Relaxed structures from a DFT study of Zn on Al's site in ScAl7N8 (Cm)

They can include metastable forms and reference structures, such as a clean host or a free molecule. Learned potentials proposed many of the starting structures, and made any amorphous part.

A periodic cell (Al27N32Sc4Zn, charge -1), relaxed in r2SCAN:
64
Lattice="-5.0116 6.3218 5.4805 5.0116 6.3218 -5.4805 -5.0257 6.3218 -5.484" pbc="T T T"
Al 0.023 11.049 -8.212
N -0.638 9.481 -7.422
Al -2.528 9.488 -7.337
Zn -2.444 12.645 -7.318
N -0.394 12.644 -7.297
Al -2.526 15.802 -7.336
Al 0.029 6.322 -5.458
N 1.983 6.321 -5.469
Sc 4.992 6.323 -5.477
Al -4.993 9.487 -5.46
N -3.042 9.487 -5.47
Sc -0.007 9.487 -5.487
N 2.064 9.498 -5.495
Al -4.991 15.803 -5.462
N -3.04 15.804 -5.469
N -2.986 12.644 -5.368
N -0.604 7.811 -4.517
Al -2.479 7.893 -4.549
Al 2.541 7.93 -4.534
N -5.607 8.001 -4.496
N -5.604 10.974 -4.497
Al -2.473 11.083 -4.527
N -0.582 11.153 -4.487
Al -2.475 14.206 -4.527
N -5.602 14.312 -4.5
N -5.607 17.288 -4.497
N 1.885 4.659 -2.787
N 1.885 7.988 -2.788
N -3.074 4.714 -2.741
Al 0.02 4.759 -2.748
Al -4.989 7.917 -2.73
N -3.074 7.93 -2.741
Al 0.019 7.888 -2.748
Al -4.988 11.045 -2.739
N -3.083 11.043 -2.712
Al 0.032 11.082 -2.729
Al -4.988 14.244 -2.738
N -3.083 14.247 -2.711
N -0.656 6.323 -1.964
N -5.649 9.487 -1.94
N -0.634 12.645 -1.937
Al -2.44 3.165 -1.828
N -0.533 3.156 -1.821
Al -2.543 6.322 -1.849
Al -2.442 9.48 -1.829
N -0.534 9.491 -1.822
Al -7.459 12.644 -1.826
N -5.54 12.644 -1.828
Al -2.517 12.645 -1.846
Al -4.98 6.323 0.026
N -3.02 6.322 0.028
Sc 0.015 6.321 -0.029
Sc -5.022 9.481 -0.004
N -2.95 9.47 -0.015
N -7.984 12.645 -0.007
Al -2.459 4.731 0.947
Al -2.462 7.914 0.946
Al -2.471 11.036 0.948
Al -7.49 11.077 0.933
N -5.594 7.815 0.995
N -5.617 11.158 0.967
N -3.073 4.77 2.761
Al -4.98 7.886 2.752
N -3.072 7.875 2.761

A periodic cell (Al27N32Sc4Zn, charge +1), relaxed in r2SCAN:
64
Lattice="-5.0116 6.3218 5.4805 5.0116 6.3218 -5.4805 -5.0257 6.3218 -5.484" pbc="T T T"
Al 0.008 11.011 -8.225
N -0.637 9.464 -7.419
Al -2.526 9.458 -7.32
Zn -2.494 12.628 -7.311
N -0.407 12.635 -7.289
Al -2.527 15.807 -7.321
Al 0.027 6.312 -5.45
N 1.984 6.312 -5.458
Al -4.994 9.48 -5.452
N -3.029 9.471 -5.456
Sc -0.013 9.467 -5.484
N 2.067 9.485 -5.485
Sc -5.007 12.635 -5.496
Al -4.995 15.789 -5.453
N -3.031 15.797 -5.457
N -2.923 12.635 -5.376
N -0.595 7.797 -4.488
Al -2.483 7.876 -4.536
Al 2.545 7.915 -4.544
N -5.602 7.989 -4.5
N -5.594 10.972 -4.491
Al -2.469 11.048 -4.502
N -0.575 11.139 -4.481
Al -2.469 14.222 -4.503
N -5.594 14.297 -4.491
N -5.601 17.28 -4.499
N 1.925 4.654 -2.773
N 1.924 7.964 -2.771
N -3.08 4.722 -2.72
Al 0.027 4.751 -2.734
Al -5.004 7.937 -2.746
N -3.081 7.903 -2.721
Al 0.027 7.872 -2.733
Al -4.986 11.044 -2.727
N -3.076 11.027 -2.699
Al 0.031 11.072 -2.719
Al -4.986 14.223 -2.727
N -3.076 14.24 -2.7
N -0.628 6.311 -1.944
N -5.649 9.482 -1.939
N -0.633 12.634 -1.936
Al -2.444 3.157 -1.815
N -0.516 3.158 -1.817
Al -2.513 6.313 -1.838
Al -2.443 9.466 -1.814
N -0.516 9.467 -1.818
Al -7.448 12.633 -1.823
N -5.533 12.633 -1.816
Al -2.517 12.634 -1.832
N -3.009 6.313 0.022
Sc -5.025 9.479 -0.003
N -2.945 9.46 -0.003
N -7.961 12.633 0.003
Sc -0.007 12.634 -0.005
Al -4.991 6.312 0.066
Al -2.465 11.031 0.935
Al -7.495 11.069 0.944
Al -2.462 4.712 0.958
N -5.586 7.807 1
Al -2.462 7.912 0.959
N -5.607 11.149 0.993
N -3.069 4.759 2.769
Al -4.981 7.875 2.762
N -3.07 7.864 2.769

A periodic cell (Al27N32Sc4Zn, charge +1, atomic moments summing to 1.5 μB), relaxed in r2SCAN:
64
Lattice="-5.0116 6.3218 5.4805 5.0116 6.3218 -5.4805 -5.0257 6.3218 -5.484" pbc="T T T"
Al 0.027 11.018 -8.235
N -0.64 9.483 -7.422
Al -2.512 9.469 -7.308
Zn -2.484 12.644 -7.282
N -0.418 12.645 -7.289
Al 0.018 6.323 -5.468
N 1.973 6.323 -5.472
Al -4.997 9.49 -5.459
N -3.044 9.486 -5.465
Sc -0.01 9.483 -5.486
N 2.065 9.5 -5.494
Sc -5.012 12.644 -5.491
Al -4.997 15.8 -5.458
N -3.044 15.803 -5.466
N -2.923 12.645 -5.383
Al -2.484 7.883 -4.552
Al 2.55 7.924 -4.58
N -0.606 7.808 -4.512
N -5.612 8.001 -4.501
N -5.599 10.981 -4.499
Al -2.466 11.046 -4.499
N -0.587 11.151 -4.487
Al -2.466 14.243 -4.498
N -5.599 14.308 -4.499
N -5.612 17.289 -4.501
N 1.885 4.67 -2.803
Al -0.017 4.763 -2.754
Al -4.985 7.95 -2.755
Al -0.017 7.882 -2.754
N 1.885 7.975 -2.803
N -3.08 4.732 -2.734
N -3.08 7.915 -2.734
Al -4.991 11.049 -2.735
N -3.084 11.04 -2.706
Al 0.027 11.084 -2.729
Al -4.991 14.24 -2.735
N -3.085 14.249 -2.706
N -0.629 6.323 -1.939
N -5.651 9.485 -1.942
N -0.631 12.645 -1.938
Al -2.445 3.169 -1.829
N -0.523 3.163 -1.826
Al -2.513 6.323 -1.844
Al -7.523 9.498 -1.828
Al -2.444 9.477 -1.828
N -0.522 9.482 -1.825
Al -7.451 12.644 -1.824
N -5.542 12.645 -1.832
Al -2.515 12.644 -1.844
N -3.025 6.323 0.012
Sc -5.021 9.484 -0.006
N -2.947 9.468 -0.013
N -7.98 12.644 -0.013
Sc -0.012 12.645 -0.005
Al -4.977 6.323 0.066
Al -2.455 4.731 0.94
Al -2.455 7.914 0.94
Al -2.462 11.045 0.901
Al -7.496 11.084 0.928
N -5.599 7.816 0.993
N -5.617 11.16 0.969
N -3.075 4.76 2.75
Al -4.985 7.883 2.752
N -3.075 7.886 2.75

A periodic cell (Al27N32Sc4Zn, atomic moments summing to 0.8 μB), relaxed in r2SCAN:
64
Lattice="-5.0116 6.3218 5.4805 5.0116 6.3218 -5.4805 -5.0257 6.3218 -5.484" pbc="T T T"
Al 0.015 11.014 -8.232
N -0.642 9.475 -7.42
Al -2.529 9.469 -7.332
Zn -2.503 12.645 -7.327
N -0.399 12.644 -7.289
Al 0.022 6.323 -5.456
N 1.976 6.323 -5.47
Al -4.997 9.489 -5.464
N -3.044 9.481 -5.467
Sc -0.011 9.48 -5.485
N 2.061 9.498 -5.495
Sc -5.001 12.644 -5.501
Al -4.997 15.8 -5.463
N -3.043 15.809 -5.467
N -2.928 12.644 -5.378
N -0.606 7.809 -4.504
Al -2.484 7.883 -4.549
Al 2.538 7.929 -4.549
N -5.613 8.002 -4.503
N -5.601 10.981 -4.501
Al -2.468 11.053 -4.512
N -0.585 11.15 -4.486
Al -2.468 14.236 -4.512
N -5.601 14.308 -4.501
N -5.613 17.287 -4.503
N 1.906 4.653 -2.788
Al -4.997 7.954 -2.752
N 1.906 7.992 -2.788
N -3.086 4.734 -2.732
Al 0.025 4.753 -2.749
N -3.086 7.912 -2.732
Al 0.025 7.892 -2.748
N -3.086 11.04 -2.71
Al -4.992 11.052 -2.737
Al 0.032 11.082 -2.727
Al -4.993 14.238 -2.737
N -3.086 14.25 -2.71
N -0.619 6.323 -1.949
Al -7.54 9.498 -1.851
N -5.653 9.493 -1.94
N -0.636 12.644 -1.942
Al -2.446 3.17 -1.825
N -0.532 3.161 -1.826
Al -2.502 6.323 -1.847
Al -2.446 9.476 -1.826
N -0.532 9.484 -1.826
Al -7.459 12.644 -1.83
N -5.542 12.645 -1.825
Al -2.519 12.645 -1.843
N -3.023 6.323 0.009
Sc -5.022 9.487 -0.004
N -2.95 9.469 -0.015
N -7.984 12.645 -0.011
Sc -0.019 12.645 -0.005
Al -4.978 6.323 0.067
Al -2.461 4.73 0.943
Al -2.461 7.916 0.943
Al -2.473 11.038 0.931
Al -7.495 11.085 0.931
N -5.597 7.817 0.995
N -5.617 11.158 0.977
N -3.073 4.773 2.753
Al -4.98 7.885 2.753
N -3.073 7.873 2.753

A periodic cell (Al27N32Sc4Zn, charge -3), relaxed in r2SCAN:
64
Lattice="-5.0116 6.3218 5.4805 5.0116 6.3218 -5.4805 -5.0257 6.3218 -5.484" pbc="T T T"
Al 0.009 11.054 -8.196
N -0.652 9.503 -7.418
Al -2.536 9.479 -7.348
Zn -2.449 12.641 -7.329
N -0.393 12.635 -7.289
Al -2.547 15.782 -7.322
Sc 4.892 6.328 -5.48
N 2.162 6.389 -5.458
Sc 0.002 9.406 -5.484
N -3.01 9.464 -5.472
N 2.08 9.508 -5.466
Al -5.023 15.79 -5.474
N -3.087 15.79 -5.465
Al -4.961 9.5 -5.388
Sc -4.991 12.615 -5.434
N -2.963 12.638 -5.358
Al -2.452 7.831 -4.56
N -0.576 7.697 -4.549
N -5.565 8.018 -4.459
Al 2.586 7.959 -4.507
Al -2.433 11.066 -4.547
N -0.545 11.119 -4.526
Al -2.441 14.217 -4.533
N -5.593 14.313 -4.5
N -5.612 17.269 -4.484
N -5.563 10.966 -4.383
N 1.866 4.642 -2.814
Al 0.013 7.84 -2.776
N 1.867 7.981 -2.792
N -2.994 11.028 -2.757
Al 0.03 11.067 -2.754
N -3.109 4.705 -2.688
Al -0.006 4.739 -2.706
Al -4.97 7.901 -2.709
N -3.048 7.905 -2.736
Al -4.999 14.278 -2.749
N -3.078 14.251 -2.705
Al -4.926 11.06 -2.478
N -5.711 9.399 -1.951
N -0.612 12.638 -1.978
N -0.636 6.313 -1.891
N -0.517 9.469 -1.851
Al -2.497 12.627 -1.85
N -5.641 12.776 -1.889
N -0.529 3.141 -1.754
Al -2.433 3.161 -1.799
Al -2.523 6.307 -1.819
Al -2.423 9.474 -1.833
Al -7.503 12.665 -1.821
Sc -4.972 9.647 -0.065
Al -4.906 12.375 -0.101
Al -4.969 6.332 0.035
N -3.004 6.298 0.049
N -2.86 9.401 -0.021
N -8.064 12.623 -0.007
Al -2.5 11.023 0.891
Al -2.421 4.724 0.992
N -5.581 7.826 0.984
Al -2.448 7.888 0.955
Al -7.566 11.061 0.964
N -5.759 11.136 1.118
Al -4.992 7.9 2.729
N -3.102 7.891 2.75
N -3.084 4.762 2.778

A periodic cell (Al27N32Sc4Zn, charge -2, atomic moments summing to 0.5 μB), relaxed in r2SCAN:
64
Lattice="-5.0116 6.3218 5.4805 5.0116 6.3218 -5.4805 -5.0257 6.3218 -5.484" pbc="T T T"
Al 0.021 11.046 -8.197
N -0.64 9.485 -7.414
Al -2.527 9.474 -7.336
Zn -2.447 12.636 -7.314
N -0.39 12.631 -7.288
Al -2.545 15.784 -7.33
N 2.05 6.335 -5.46
Sc -0.003 9.443 -5.477
N -3.024 9.472 -5.464
N 2.073 9.494 -5.475
Sc -4.999 12.623 -5.461
Al -5.007 15.789 -5.462
N -3.063 15.793 -5.463
Al -4.978 9.485 -5.418
N -2.973 12.641 -5.349
Al -2.46 7.858 -4.551
N -0.585 7.741 -4.536
Al 2.556 7.928 -4.52
N -5.593 7.994 -4.481
Al -2.452 11.072 -4.53
N -0.563 11.136 -4.503
Al -2.446 14.212 -4.524
N -5.596 14.308 -4.49
N -5.602 17.275 -4.484
N -5.58 10.96 -4.429
N 1.879 4.638 -2.794
Al 0.016 7.858 -2.761
N 1.872 7.976 -2.79
N -3.087 4.705 -2.706
Al 0.01 4.744 -2.716
Al -4.98 7.895 -2.722
N -3.058 7.912 -2.737
N -3.036 11.033 -2.727
Al 0.033 11.072 -2.74
N -3.075 14.247 -2.701
Al -4.989 14.253 -2.738
Al -4.957 11.032 -2.606
N -5.696 9.423 -1.967
N -0.621 12.639 -1.954
N -0.641 6.316 -1.916
N -5.584 12.698 -1.855
N -0.527 3.143 -1.78
Al -2.431 3.159 -1.807
Al -2.528 6.311 -1.825
Al -2.43 9.473 -1.823
N -0.522 9.476 -1.835
Al -7.475 12.647 -1.82
Al -2.503 12.633 -1.844
Sc -4.991 9.597 -0.058
Al -4.972 6.333 0.036
N -3.009 6.306 0.045
N -2.889 9.433 -0.009
Al -4.946 12.502 -0.027
N -8.018 12.628 -0.002
Sc -0.053 12.639 0.003
Al -2.474 11.018 0.933
Al -2.436 4.721 0.971
N -5.576 7.832 0.986
Al -2.453 7.898 0.954
Al -7.526 11.063 0.957
N -5.693 11.156 1.064
Al -4.982 7.892 2.738
N -3.077 4.762 2.77
N -3.082 7.873 2.761

A periodic cell (Al27N32Sc4Zn, charge -1), relaxed in r2SCAN:
64
Lattice="-5.0116 6.3218 5.4805 5.0116 6.3218 -5.4805 -5.0257 6.3218 -5.484" pbc="T T T"
Al 0.019 11.037 -8.199
N -0.645 9.472 -7.423
Al -2.523 9.478 -7.326
Al -2.453 12.642 -7.307
N -0.538 12.642 -7.303
Al -2.524 15.806 -7.326
Zn 0.058 6.319 -5.478
N 2.173 6.321 -5.468
Sc -0.011 9.445 -5.481
Al -4.988 9.476 -5.458
N -3.047 9.483 -5.472
N 2.069 9.473 -5.478
Sc -5.026 12.642 -5.468
N -2.952 12.642 -5.479
Al -4.989 15.808 -5.458
N -3.048 15.8 -5.472
Al -2.49 7.877 -4.534
Al 2.569 7.914 -4.53
N -5.583 8.009 -4.474
N -5.611 10.957 -4.513
Al -2.464 11.067 -4.543
N -0.584 11.145 -4.513
Al -2.464 14.216 -4.543
N -5.611 14.327 -4.513
N -5.583 17.275 -4.474
N -0.641 7.875 -4.431
Al 0.027 11.073 -2.751
N -3.093 4.726 -2.705
Al 0.02 4.756 -2.724
N 1.935 4.755 -2.72
Al -4.992 7.925 -2.719
N -3.093 7.914 -2.705
Al 0.02 7.884 -2.724
N 1.934 7.885 -2.72
Al -5.002 11.049 -2.748
N -3.083 11.046 -2.733
Al -5.002 14.236 -2.748
N -3.083 14.24 -2.734
N -0.615 12.642 -1.982
N -0.625 6.32 -1.913
N -5.658 9.49 -1.942
N -5.584 12.643 -1.948
Al -2.5 12.643 -1.851
N -0.524 3.148 -1.812
Al -2.439 3.156 -1.823
Al -2.51 6.32 -1.836
Al -2.44 9.485 -1.823
N -0.525 9.493 -1.812
Al -7.466 12.642 -1.831
Al -4.986 6.32 0.024
N -3.032 6.32 0.021
Sc -5.023 9.516 0
N -2.943 9.491 0.002
N -8.02 12.642 -0.01
Sc -0.078 12.642 -0.01
Al -2.465 4.719 0.943
Al -2.465 7.922 0.942
Al -2.442 11.049 0.95
Al -7.503 11.085 0.946
N -5.595 7.816 0.968
N -5.653 11.088 1.049
N -3.086 4.745 2.748
Al -4.984 7.888 2.731
N -3.085 7.895 2.748

A periodic cell (Al27N32Sc4Zn, charge +1), relaxed in r2SCAN:
64
Lattice="-5.0116 6.3218 5.4805 5.0116 6.3218 -5.4805 -5.0257 6.3218 -5.484" pbc="T T T"
Al 0.031 11.046 -8.167
N -0.603 9.471 -7.352
Al -2.5 9.469 -7.331
Al -2.43 12.645 -7.297
N -0.536 12.645 -7.305
N -2.97 9.427 -5.457
N 1.976 9.43 -5.488
Al -4.958 9.464 -5.478
N -2.918 12.645 -5.47
Al -4.958 15.825 -5.478
N -2.969 15.862 -5.457
Sc -0.103 9.257 -5.409
Sc -5.005 12.644 -5.327
Al -2.433 11.054 -4.558
N -0.549 11.067 -4.564
Al -2.432 14.236 -4.558
Al -2.621 7.767 -4.526
Al 2.605 7.929 -4.525
N -5.557 8.02 -4.464
N -5.639 10.896 -4.53
N -5.639 14.393 -4.529
N -5.557 17.269 -4.464
N -0.712 5.476 -4.332
N -0.712 7.17 -4.332
Al -4.995 11.015 -2.792
N -3.077 11.044 -2.765
Al 0.057 11.054 -2.79
N -3.078 14.246 -2.765
Al -4.995 14.274 -2.791
N -3.082 4.749 -2.694
N 1.937 4.758 -2.723
Al -4.98 7.921 -2.686
N -3.082 7.896 -2.694
N 1.937 7.887 -2.723
Al 0.04 4.855 -2.612
Al 0.04 7.79 -2.612
N -5.601 12.645 -2.064
N -0.584 12.645 -2.079
N -0.532 3.181 -1.866
Al -7.512 9.498 -1.851
N -5.615 9.496 -1.872
N -0.531 9.464 -1.865
Al -7.5 12.644 -1.88
Al -2.438 12.645 -1.948
Al -2.471 3.157 -1.829
Al -2.51 6.323 -1.772
Al -2.47 9.489 -1.829
N -0.621 6.322 -1.732
Zn -4.661 12.644 -0.359
N -8.134 12.645 -0.092
Sc -0.178 12.644 -0.06
Al -4.986 6.323 0.014
N -3.054 6.323 0.046
N -3.036 9.538 -0.008
N -2.714 12.645 -0.037
Sc -5.115 9.711 0.072
Al -2.502 4.697 0.916
N -5.56 7.9 0.916
Al -2.501 7.949 0.916
Al -2.407 11.038 0.956
Al -7.633 11.2 0.955
N -3.069 4.725 2.729
Al -4.954 7.914 2.69
N -3.069 7.92 2.729

A periodic cell (Al27N32Sc4Zn, atomic moments summing to 0.8 μB), relaxed in r2SCAN:
64
Lattice="-5.0116 6.3218 5.4805 5.0116 6.3218 -5.4805 -5.0257 6.3218 -5.484" pbc="T T T"
Al 0.021 11.038 -8.195
N -0.632 9.47 -7.41
Al -2.519 9.471 -7.328
Al -2.446 12.636 -7.302
N -0.538 12.636 -7.303
Al -2.518 15.801 -7.328
N 2.181 6.315 -5.474
Sc -0.036 9.412 -5.476
Al -4.982 9.468 -5.458
N -3.028 9.471 -5.468
N 2.037 9.457 -5.477
N -2.951 12.636 -5.478
Al -4.981 15.804 -5.457
N -3.027 15.801 -5.468
Sc -5.029 12.636 -5.442
Al -2.545 7.855 -4.524
Al 2.578 7.911 -4.529
N -5.578 8.004 -4.475
N -5.62 10.939 -4.516
Al -2.462 11.066 -4.542
N -0.579 11.123 -4.52
Al -2.462 14.206 -4.542
N -5.62 14.333 -4.516
N -5.579 17.268 -4.475
N -0.662 7.771 -4.403
Al -4.996 11.036 -2.76
Al 0.035 11.068 -2.754
Al -4.997 14.236 -2.759
N -3.093 4.725 -2.698
N 1.937 4.749 -2.72
Al 0.034 4.762 -2.676
Al -4.99 7.913 -2.714
N -3.093 7.904 -2.698
Al 0.034 7.866 -2.676
N 1.937 7.879 -2.719
N -3.082 11.04 -2.736
N -3.083 14.232 -2.736
N -5.582 12.636 -1.961
N -0.612 12.636 -1.995
N -0.629 6.314 -1.888
N -5.643 9.48 -1.93
Al -2.49 12.636 -1.864
Al -2.454 3.147 -1.819
N -0.532 3.144 -1.821
Al -2.516 6.315 -1.817
Al -2.453 9.481 -1.819
N -0.531 9.484 -1.82
Al -7.472 12.636 -1.841
Zn -4.903 12.635 -0.058
Al -4.985 6.314 0.021
N -3.039 6.314 0.029
Sc -5.048 9.538 0.004
N -2.975 9.493 0.004
N -8.027 12.637 -0.019
Sc -0.092 12.636 -0.021
Al -2.478 4.709 0.94
Al -2.478 7.92 0.939
N -5.59 7.826 0.961
Al -2.434 11.039 0.952
Al -7.557 11.097 0.957
N -5.673 11.179 1.077
N -3.081 4.734 2.749
Al -4.977 7.882 2.727
N -3.081 7.894 2.748

A periodic cell (Al27N32Sc4Zn, charge -3), relaxed in r2SCAN:
64
Lattice="-5.0116 6.3218 5.4805 5.0116 6.3218 -5.4805 -5.0257 6.3218 -5.484" pbc="T T T"
Al 0.036 11.044 -8.177
N -0.661 9.483 -7.43
Al -2.526 9.471 -7.33
Al -2.473 12.642 -7.271
N -0.55 12.642 -7.29
Sc -0.012 9.324 -5.486
Al -4.938 9.403 -5.502
N 2.067 9.446 -5.463
N -3.015 9.451 -5.487
N -3.001 12.642 -5.454
N -3.014 15.833 -5.487
Al -4.938 15.88 -5.499
N 2.473 6.32 -5.394
Sc -5.121 12.642 -5.228
N -5.592 10.782 -4.583
Al -2.471 11.057 -4.562
N -0.59 11.116 -4.575
Al -2.47 14.227 -4.562
N -5.591 14.501 -4.58
Al -2.491 7.847 -4.534
Al 2.637 7.92 -4.495
N -5.508 7.988 -4.45
N -5.508 17.296 -4.45
N -0.666 7.845 -4.326
N -5.929 12.64 -2.857
Al -5.022 11.043 -2.78
N -3.085 11.025 -2.757
Al -0.025 11.068 -2.799
Al -5.021 14.238 -2.774
N -3.084 14.26 -2.758
N -3.081 4.742 -2.678
Al 0.021 4.771 -2.65
N 1.942 4.759 -2.697
Al -4.976 7.917 -2.696
N -3.082 7.899 -2.677
N 1.942 7.882 -2.697
Al 0.021 7.87 -2.648
N -0.668 12.642 -2.057
Al -7.53 12.642 -1.97
N -5.671 9.481 -1.95
Al -2.445 3.148 -1.808
N -0.541 3.119 -1.819
Al -2.473 6.321 -1.794
N -0.595 6.32 -1.786
Al -7.537 9.491 -1.849
Al -2.445 9.493 -1.807
N -0.54 9.522 -1.816
Al -2.606 12.643 -1.797
N -7.995 12.642 -0.087
Zn -4.944 12.646 -0.099
Sc -0.159 12.642 -0.055
Al -4.974 6.32 0.022
N -3.018 6.32 0.043
N -2.944 9.517 0.018
Sc -5.024 9.636 -0.005
N -5.601 7.845 0.906
Al -7.501 11.116 0.946
Al -2.422 4.707 0.974
Al -2.422 7.933 0.974
Al -2.374 11.042 0.986
N -5.674 11.12 1.149
N -3.165 4.687 2.728
Al -5.037 7.894 2.682
N -3.164 7.952 2.728

A periodic cell (Al27N32Sc4Zn, charge -2, atomic moments summing to 0.5 μB), relaxed in r2SCAN:
64
Lattice="-5.0116 6.3218 5.4805 5.0116 6.3218 -5.4805 -5.0257 6.3218 -5.484" pbc="T T T"
Al 0.016 11.037 -8.219
N -0.64 9.467 -7.45
Al -2.517 9.479 -7.335
Al -2.451 12.633 -7.312
N -0.533 12.648 -7.327
Al -2.522 15.806 -7.311
N -2.993 6.313 -5.476
N 2.194 6.33 -5.474
Sc 4.94 6.354 -5.49
Sc -0.043 9.446 -5.495
N -2.995 9.463 -5.473
N 2.032 9.478 -5.48
Al -4.958 9.597 -5.514
N -2.896 12.663 -5.482
Al -4.986 15.787 -5.457
N -3.043 15.807 -5.462
Zn 0.066 6.301 -5.438
Al -2.469 11.074 -4.561
Al -2.479 7.875 -4.529
Al 2.585 7.935 -4.542
N -5.568 8.065 -4.501
N -0.584 11.15 -4.51
Al -2.466 14.219 -4.544
N -5.598 14.297 -4.532
N -5.564 17.282 -4.501
N -0.633 7.883 -4.43
N -5.685 10.948 -4.432
N 1.98 4.749 -2.753
Al -5.009 14.216 -2.773
N -3.103 4.724 -2.7
Al -5.001 7.948 -2.739
N -3.11 7.926 -2.713
Al 0.016 7.899 -2.726
N 1.941 7.891 -2.724
N -3.089 11.045 -2.737
Al -5.018 11.052 -2.724
Al 0.021 11.068 -2.747
N -3.097 14.227 -2.74
Al 0.047 4.754 -2.588
N -0.688 6.38 -1.954
N -0.616 12.628 -1.982
N -5.657 9.489 -1.906
N -5.584 12.645 -1.922
Al -2.497 12.643 -1.858
Al -2.461 3.14 -1.823
N -0.574 3.072 -1.837
Al -2.537 6.332 -1.837
Al -2.444 9.482 -1.828
N -0.531 9.5 -1.814
Al -7.462 12.64 -1.82
Sc 0.025 6.197 -0.055
Al -5.007 6.324 0.011
N -3.062 6.318 0.019
Sc -5.014 9.528 0.038
N -2.932 9.487 -0.001
Al -2.444 7.905 0.931
Al -2.422 11.051 0.931
Al -2.501 4.721 0.956
N -5.594 7.814 0.967
Al -7.48 11.082 0.969
N -5.632 11.073 1.131
Al -4.987 7.869 2.722
N -3.081 7.887 2.743
N -3.101 4.744 2.771

A periodic cell (Al27N32Sc4Zn, charge -1), relaxed in r2SCAN:
64
Lattice="-5.0116 6.3218 5.4805 5.0116 6.3218 -5.4805 -5.0257 6.3218 -5.484" pbc="T T T"
Al 0.016 11.04 -8.204
N -0.64 9.463 -7.43
Al -2.52 9.486 -7.334
Al -2.438 12.64 -7.304
Al -2.531 15.81 -7.324
N -0.563 12.535 -7.238
Sc -5.022 6.337 -5.46
N -2.938 6.326 -5.487
Al 0.024 6.319 -5.469
N 1.969 6.316 -5.465
Al -4.991 9.485 -5.465
N -3.032 9.491 -5.474
Sc -0.022 9.499 -5.492
N 2.043 9.499 -5.49
N -2.974 12.648 -5.474
N -3.053 15.803 -5.455
Al -4.997 15.812 -5.448
N -5.649 8.01 -4.589
N -0.563 7.815 -4.515
Al -2.454 7.893 -4.537
Al 2.54 7.924 -4.538
N -5.606 10.977 -4.501
Al -2.475 11.084 -4.532
N -0.598 11.151 -4.466
Al -2.473 14.21 -4.536
N -5.612 14.318 -4.498
N -5.611 17.293 -4.485
N -3.079 4.728 -2.73
Al 0.029 4.758 -2.748
N 1.929 4.753 -2.732
Zn -4.965 7.912 -2.719
N -2.943 7.921 -2.731
Al 0.01 7.885 -2.737
N 1.922 7.886 -2.72
Al -4.996 11.046 -2.733
N -3.083 11.056 -2.722
Al 0.025 11.091 -2.718
Al -4.99 14.241 -2.741
N -3.081 14.24 -2.722
N -0.615 6.309 -1.94
N -5.698 9.572 -1.898
N -0.629 12.649 -1.922
Al -2.439 3.167 -1.827
N -0.525 3.171 -1.838
Al -2.508 6.329 -1.849
Al -2.429 9.481 -1.831
N -0.506 9.494 -1.812
Al -7.458 12.646 -1.833
Al -2.51 12.646 -1.834
N -5.543 12.658 -1.839
Al -4.992 6.308 0.03
N -3.027 6.322 0.018
Sc -0.011 6.324 -0.005
Sc -5.022 9.469 -0.026
N -2.941 9.486 -0.006
Al -2.464 4.728 0.946
Al -2.469 7.921 0.94
Al -2.464 11.05 0.943
Al -7.476 11.078 0.939
N -5.607 7.799 0.99
N -5.596 11.153 0.975
Al -4.994 7.884 2.749
N -3.088 4.767 2.752
N -3.083 7.89 2.753

A periodic cell (Al27N32Sc4Zn, charge +1, atomic moments summing to 1.5 μB), relaxed in r2SCAN:
64
Lattice="-5.0116 6.3218 5.4805 5.0116 6.3218 -5.4805 -5.0257 6.3218 -5.484" pbc="T T T"
Sc -0.034 12.665 -10.924
Al 0.026 11.004 -8.216
N -0.645 9.457 -7.427
Al -2.524 9.479 -7.331
Al -2.451 12.635 -7.305
Al -2.584 15.813 -7.346
N -0.531 12.523 -7.23
N -2.97 6.324 -5.479
Al 0.035 6.319 -5.462
N 1.999 6.331 -5.458
Al -4.976 9.539 -5.485
N -3.03 9.491 -5.467
Sc -0.031 9.5 -5.489
N 2.044 9.503 -5.486
N -2.952 12.648 -5.479
Al -4.985 15.807 -5.45
N -3.02 15.805 -5.474
Al -2.454 7.889 -4.573
N -0.571 7.808 -4.502
Al 2.495 7.944 -4.532
N -5.646 8.08 -4.521
N -5.608 11.001 -4.512
Al -2.468 11.084 -4.53
N -0.594 11.154 -4.46
Al -2.471 14.21 -4.531
N -5.607 14.321 -4.497
N -5.609 17.29 -4.496
Al 0.026 4.748 -2.757
Al -4.976 11.1 -2.771
N -3.078 4.716 -2.734
N 1.937 4.756 -2.725
Zn -4.982 7.847 -2.694
N -2.934 7.902 -2.721
Al 0.022 7.884 -2.739
N 1.933 7.88 -2.718
N -3.079 11.056 -2.719
Al 0.024 11.094 -2.714
Al -4.989 14.234 -2.737
N -3.082 14.233 -2.726
N -0.629 6.313 -1.961
N -5.698 9.546 -2.009
N -0.619 12.653 -1.904
Al -2.445 3.154 -1.826
N -0.527 3.167 -1.832
Al -2.512 6.28 -1.823
Al -2.422 9.51 -1.809
N -0.507 9.482 -1.814
Al -7.471 12.649 -1.826
N -5.548 12.645 -1.82
Al -2.502 12.651 -1.837
N -3.03 6.329 0.019
Sc -0.006 6.345 -0.022
Sc -5.047 9.456 -0.043
N -2.973 9.482 -0.005
Al -4.977 6.303 0.064
Al -2.472 4.74 0.943
Al -2.469 7.923 0.949
Al -2.476 11.043 0.943
Al -7.477 11.081 0.937
N -5.594 7.813 0.995
N -5.587 11.137 0.959
N -3.085 4.768 2.752
Al -4.98 7.887 2.758
N -3.078 7.89 2.758
